Monoclinic RbKLiBi from first principles

This crystal was built from Rb2AuBi (Cmcm; itself a constructed crystal) by replacing Au by Li, then replacing 50% of the Rb by K in an ordered pattern.

The geometry is from HSE06 (our DFT code, 420 eV cutoff) under symmetry constraints. Values from r2SCAN (our DFT code), the machine-learned potential MACE-MPA-0 and SCAN (VASP) follow a separate relaxation.

Computing times, on virtual CPUs of a shared AMD EPYC server
Method | k-points | One run
HSE06 (our DFT code) | 4×4×4 | 75 s on 2 CPUs
r2SCAN (our DFT code) | 4×4×4 | 61 s on 1 CPU
SCAN (VASP) | 4×4×4 | not given
MS0 (VASP) | 4×4×4 | not given
HISS (our DFT code) | 3×3×3 | 68 s on 1 CPU
MACE-MPA-0 | n/a | under 1 s on 1 CPU
One run is the wall time to compute the 8-atom cell from scratch, at fixed geometry with those k-points, plus any analysis of its bands, orbitals and charges, which differs between methods. Semilocal runs correct the energies, forces and stresses of HISS (our DFT code) for a coarse k-mesh, and a single run's time leaves them out.

Spin-orbit coupling is left out of the properties listed below, though the crystal holds Bi.

Property | HSE06 | r2SCAN | MACE-MPA-0 | SCAN
Band gap (eV) | 0.84 | 0.82 | n/a | 0.68
Formation energy (eV/atom) | −0.485 | −0.550 | −0.396 | −0.495
Volume per atom (Å³) | 39.45 | 39.33 | 39.14 | 39.09
Bulk modulus (GPa) | n/a | n/a | 13 | n/a
Harmonic-mean electron mass (m_e) | n/a | 0.142 | n/a | 0.128
Harmonic-mean hole mass (m_e) | n/a | 2.42 | n/a | 2.36
Shear modulus (GPa) | n/a | n/a | 7 | n/a

In HSE06 the gap is indirect. All-electron WC in the program FLEUR disagrees on the band gap, giving 0.38 eV. Local-orbital PBEsol in the program CP2K disagrees on the band gap, giving 0.38 eV.

At 0 K, HSE06 finds no imaginary vibration at the zone centre.

{"space_group": "P21/m (No. 11)", "abc_angstrom": [6.842, 6.478, 7.297], "angles": [90, 102.59, 90], "sites": [["Rb", "2e", 0.5458, 0.75, 0.1926], ["K", "2e", 0.1986, 0.75, 0.5217], ["Li", "2a", 0, 0, 0], ["Bi", "2e", 0.239, 0.25, 0.2593]]}